Relaxed structures: Ag3TaSSe3

In Ag3TaSSe3, one Ag atom in 12 was replaced by Mg, Au or Pb. All runs used one cell of 32 atoms, in which the atoms and the lattice relaxed.

Mg substituting for Ag in Ag3TaSSe3 (R3m), 1 in 12, spin-polarized, relaxed in HSE06:
32
Lattice="-8.813 -4.9685 3.7625 -8.7902 5.075 -3.5649 0.1037 -10.1165 -3.7625" pbc="T T T"
Ta -8.584 -5.1 -5.569
Se -6.603 -6.244 -4.701
Se -10.733 -6.045 -4.608
Se -8.841 -2.768 -4.608
Ag -8.717 -7.514 -3.652
Ag -6.561 -3.779 -3.652
Mg -10.963 -3.727 -3.615
Ta -8.717 -10.051 -1.807
Ta -4.364 -2.511 -1.807
Ta -13.24 -2.412 -1.641
Se -10.736 -11.195 -1.004
Se -6.709 -11.227 -1.017
Se -8.726 -7.734 -0.989
Se -6.374 -3.661 -0.989
Se -2.341 -3.661 -1.017
Se -11.184 -3.599 -0.99
Se -4.382 -0.189 -1.004
Se -15.229 -3.602 -0.871
Se -13.204 -0.096 -0.871
S -4.313 -7.567 -0.388
S -13.169 -7.499 -0.348
S -8.8 0.069 -0.348
Ag -8.736 -12.586 0.045
Ag -6.53 -8.816 0.033
Ag -4.34 -5.022 0.033
Ag -2.178 -1.226 0.045
Ag -10.954 -8.76 0.066
Ag -13.19 -4.991 0.092
Ag -10.982 -1.167 0.092
Ag -6.599 -1.219 0.066
Ag -15.392 -1.17 0.155
S -8.776 -4.99 3.224

Mg substituting for Ag in Ag3TaSSe3 (R3m), 1 in 12, spin-polarized, relaxed in PBEsol:
32
Lattice="-8.5505 -4.7791 3.6773 -8.5405 4.9309 -3.4476 0.1364 -9.7945 -3.6773" pbc="T T T"
Ta -8.318 -4.913 -5.407
Se -6.322 -6.066 -4.555
Se -10.418 -5.923 -4.501
Se -8.494 -2.59 -4.501
Ag -8.399 -7.271 -3.539
Ag -6.317 -3.665 -3.539
Mg -10.621 -3.584 -3.482
Ta -8.431 -9.702 -1.752
Ta -4.228 -2.421 -1.752
Ta -12.882 -2.278 -1.539
Se -6.401 -10.876 -0.97
Se -2.195 -3.592 -0.97
Se -10.464 -10.848 -0.939
Se -8.452 -7.37 -0.933
Se -6.258 -3.569 -0.933
Se -10.788 -3.487 -0.918
Se -4.251 -0.087 -0.939
Se -14.882 -3.487 -0.778
Se -12.835 0.058 -0.778
S -4.165 -7.311 -0.43
S -12.758 -7.215 -0.394
S -8.545 0.082 -0.394
Ag -8.439 -12.165 0.001
Ag -6.32 -8.494 0.049
Ag -4.218 -4.853 0.049
Ag -2.098 -1.182 0.001
Ag -10.615 -8.442 0.077
Ag -12.807 -4.781 0.121
Ag -6.411 -1.159 0.077
Ag -10.677 -1.092 0.121
Ag -14.956 -1.081 0.189
S -8.515 -4.8 3.087

Mg substituting for Ag in Ag3TaSSe3 (R3m), 1 in 12, spin-polarized, relaxed in r2SCAN:
32
Lattice="-8.7015 -4.8774 3.7415 -8.6941 5.0195 -3.5307 0.1268 -9.9745 -3.7415" pbc="T T T"
Ta -8.484 -5.003 -5.514
Se -6.486 -6.157 -4.666
Se -10.596 -5.992 -4.587
Se -8.684 -2.68 -4.587
Ag -8.571 -7.397 -3.613
Mg -10.816 -3.657 -3.558
Ag -6.454 -3.73 -3.613
Ta -8.591 -9.888 -1.79
Ta -4.307 -2.468 -1.79
Ta -13.103 -2.336 -1.597
Se -6.57 -11.071 -1.004
Se -10.626 -11.032 -0.984
Se -8.6 -7.558 -0.971
Se -6.329 -3.625 -0.971
Se -2.272 -3.627 -1.004
Se -11.003 -3.549 -0.987
Se -4.334 -0.133 -0.984
Se -15.105 -3.543 -0.837
Se -13.059 0 -0.837
S -4.214 -7.468 -0.406
S -12.994 -7.361 -0.363
S -8.697 0.082 -0.363
Ag -8.613 -12.385 0.024
Ag -6.424 -8.663 0.033
Ag -4.284 -4.957 0.033
Ag -2.155 -1.2 0.024
Ag -10.802 -8.606 0.071
Ag -13.025 -4.874 0.102
Ag -6.523 -1.194 0.071
Ag -10.866 -1.134 0.102
Ag -15.222 -1.113 0.166
S -8.676 -4.892 3.194

Au substituting for Ag in Ag3TaSSe3 (R3m), 1 in 12, relaxed in HSE06:
32
Lattice="-8.7066 -5.0848 3.6586 -8.7112 5.0294 -3.7452 -0.0503 -10.0825 -3.6586" pbc="T T T"
Ta -8.796 -5.033 -5.512
Se -10.812 -6.216 -4.718
Se -6.781 -6.197 -4.722
Se -8.78 -2.696 -4.718
Ag -8.784 -7.583 -3.691
Au -10.924 -3.804 -3.747
Ag -6.582 -3.769 -3.691
Ta -13.036 -2.585 -1.931
Ta -8.751 -10.117 -1.849
Ta -4.371 -2.53 -1.849
Se -10.766 -11.287 -1.065
Se -15.05 -3.735 -1.118
Se -11.021 -3.749 -1.115
Se -13.047 -0.266 -1.118
Se -4.365 -0.2 -1.065
Se -6.748 -11.288 -1.036
Se -8.736 -7.796 -1.037
Se -6.374 -3.704 -1.037
Se -2.355 -3.679 -1.036
S -13.096 -7.623 -0.494
S -4.343 -7.604 -0.497
S -8.703 -0.015 -0.494
Ag -13.044 -5.104 -0.067
Ag -15.249 -1.308 -0.068
Ag -10.859 -1.319 -0.067
Ag -8.767 -12.637 0.018
Ag -10.924 -8.867 -0.028
Ag -6.531 -8.854 -0.028
Ag -4.354 -5.084 -0.028
Ag -6.54 -1.273 -0.028
Ag -2.196 -1.257 0.018
S -8.728 -5.073 3.247

Au substituting for Ag in Ag3TaSSe3 (R3m), 1 in 12, relaxed in PBEsol:
32
Lattice="-8.4519 -4.9132 3.5628 -8.4559 4.882 -3.615 -0.029 -9.7761 -3.5628" pbc="T T T"
Ta -8.505 -4.882 -5.352
Se -10.534 -6.071 -4.554
Se -6.477 -6.053 -4.56
Se -8.49 -2.531 -4.554
Ag -8.497 -7.356 -3.588
Au -10.598 -3.674 -3.619
Ag -6.358 -3.653 -3.588
Ta -8.478 -9.796 -1.787
Ta -12.664 -2.482 -1.838
Ta -4.237 -2.449 -1.787
Se -10.504 -10.97 -0.991
Se -6.457 -10.969 -0.977
Se -8.468 -7.457 -0.983
Se -10.635 -3.653 -1.02
Se -14.691 -3.642 -1.027
Se -6.257 -3.627 -0.983
Se -2.21 -3.613 -0.977
Se -12.672 -0.146 -1.027
Se -4.233 -0.107 -0.991
S -4.223 -7.355 -0.55
S -12.697 -7.363 -0.544
S -8.453 -0.012 -0.544
Ag -8.483 -12.245 0.012
Ag -10.594 -8.574 -0.017
Ag -6.335 -8.565 -0.019
Ag -12.669 -4.927 -0.033
Ag -4.231 -4.921 -0.019
Ag -10.548 -1.254 -0.033
Ag -14.807 -1.244 -0.044
Ag -6.353 -1.228 -0.017
Ag -2.118 -1.22 0.012
S -8.465 -4.906 3.07

Au substituting for Ag in Ag3TaSSe3 (R3m), 1 in 12, relaxed in r2SCAN:
32
Lattice="-8.6041 -5.0166 3.631 -8.6107 4.9714 -3.7084 -0.0424 -9.9597 -3.631" pbc="T T T"
Ta -8.682 -4.971 -5.465
Se -10.713 -6.163 -4.674
Se -6.657 -6.141 -4.669
Se -8.666 -2.617 -4.674
Ag -8.677 -7.486 -3.659
Au -10.8 -3.749 -3.729
Ag -6.502 -3.719 -3.659
Ta -12.887 -2.544 -1.903
Ta -8.643 -9.989 -1.83
Ta -4.318 -2.497 -1.83
Se -14.91 -3.703 -1.087
Se -10.857 -3.716 -1.094
Se -12.895 -0.212 -1.087
Se -10.667 -11.17 -1.045
Se -6.624 -11.162 -1.018
Se -8.634 -7.654 -1.018
Se -6.336 -3.672 -1.018
Se -2.292 -3.659 -1.018
Se -4.306 -0.153 -1.045
S -12.939 -7.521 -0.515
S -4.303 -7.5 -0.519
S -8.602 -0.011 -0.515
Ag -12.886 -5.031 -0.059
Ag -15.066 -1.286 -0.054
Ag -10.733 -1.301 -0.059
Ag -8.65 -12.478 0.015
Ag -10.794 -8.76 -0.025
Ag -6.46 -8.738 -0.02
Ag -4.31 -5.013 -0.02
Ag -6.457 -1.248 -0.025
Ag -2.165 -1.246 0.015
S -8.617 -5.009 3.191

Pb substituting for Ag in Ag3TaSSe3 (R3m), 1 in 12, spin-polarized, relaxed in HSE06:
32
Lattice="-8.9587 -4.8513 3.6664 -9.1708 5.2947 -3.5729 0.278 -10.1841 -3.6664" pbc="T T T"
Ta -8.714 -4.992 -5.479
Pb -11.51 -3.378 -4.897
Se -10.769 -6.091 -4.58
Se -8.79 -2.663 -4.58
Se -6.761 -6.12 -4.493
Ag -8.791 -7.517 -3.526
Ag -6.567 -3.664 -3.526
Ta -8.823 -10.021 -1.745
Ta -4.413 -2.384 -1.745
Ta -13.705 -2.111 -1.679
Se -11.61 -3.321 -1.474
Se -10.803 -11.263 -0.981
Se -4.328 -0.048 -0.981
Se -6.758 -11.08 -0.948
Se -8.974 -7.723 -0.895
Se -2.465 -3.643 -0.948
Se -6.479 -3.402 -0.895
Se -15.567 -3.394 -0.704
Se -13.525 0.143 -0.704
S -13.336 -7.299 -0.38
S -4.831 -7.235 -0.358
S -9.028 0.163 -0.38
Ag -8.702 -12.615 -0.018
Ag -11.229 -8.794 0.042
Ag -13.325 -4.744 -0.027
Ag -2.107 -1.192 -0.018
Ag -11.235 -1.123 -0.027
Ag -6.68 -0.913 0.042
Ag -15.76 -0.925 0.218
Ag -6.822 -8.712 0.258
Ag -4.547 -4.772 0.258
S -8.76 -4.966 3.135

Pb substituting for Ag in Ag3TaSSe3 (R3m), 1 in 12, spin-polarized, relaxed in PBEsol:
32
Lattice="-8.661 -4.6934 3.5116 -8.8881 5.1315 -3.4634 0.2659 -9.8474 -3.5116" pbc="T T T"
Ta -8.453 -4.813 -5.216
Se -10.527 -5.896 -4.359
Se -8.552 -2.476 -4.359
Se -6.492 -5.946 -4.214
Ag -8.556 -7.268 -3.388
Ag -6.379 -3.497 -3.388
Ta -8.542 -9.701 -1.679
Ta -4.265 -2.292 -1.679
Pb -2.367 -8.327 -1.555
Se -11.158 -3.251 -1.572
Ta -13.267 -2.034 -1.629
Se -10.539 -10.974 -0.949
Se -6.461 -10.751 -0.872
Se -2.315 -3.57 -0.872
Se -4.161 0.073 -0.949
Se -8.715 -7.4 -0.805
Se -6.344 -3.293 -0.805
Se -15.113 -3.345 -0.626
Se -13.055 0.22 -0.626
S -12.893 -7.078 -0.485
S -8.713 0.164 -0.485
S -4.702 -6.979 -0.427
Ag -12.837 -4.609 -0.108
Ag -10.822 -1.119 -0.108
Ag -8.421 -12.222 -0.02
Ag -10.9 -8.551 0.025
Ag -2.021 -1.137 -0.02
Ag -6.44 -0.826 0.025
Ag -15.237 -0.897 0.24
Ag -6.61 -8.421 0.275
Ag -4.407 -4.606 0.275
S -8.431 -4.826 2.959

Pb substituting for Ag in Ag3TaSSe3 (R3m), 1 in 12, spin-polarized, relaxed in r2SCAN:
32
Lattice="-8.815 -4.8041 3.606 -9.0196 5.2075 -3.5517 0.247 -10.0361 -3.606" pbc="T T T"
Ta -8.618 -4.918 -5.387
Se -10.7 -6.017 -4.533
Se -8.707 -2.565 -4.533
Se -6.673 -6.041 -4.335
Ag -8.742 -7.4 -3.454
Ag -6.531 -3.57 -3.454
Ta -8.695 -9.897 -1.73
Ta -4.344 -2.362 -1.73
Ta -13.486 -2.107 -1.669
Se -11.375 -3.326 -1.575
Pb -2.401 -8.507 -1.514
Se -10.669 -11.201 -1.005
Se -4.202 0 -1.005
Se -6.602 -10.927 -0.93
Se -2.406 -3.659 -0.93
Se -8.897 -7.606 -0.843
Se -6.429 -3.332 -0.843
Se -15.329 -3.418 -0.658
Se -13.272 0.144 -0.658
S -13.145 -7.256 -0.436
S -4.817 -7.112 -0.366
S -8.857 0.171 -0.436
Ag -8.531 -12.475 -0.053
Ag -13.049 -4.735 -0.107
Ag -10.992 -1.172 -0.107
Ag -2.03 -1.215 -0.053
Ag -11.115 -8.778 0.015
Ag -6.524 -0.825 0.015
Ag -6.767 -8.596 0.31
Ag -4.508 -4.682 0.31
Ag -15.46 -0.967 0.286
S -8.568 -4.947 3.074
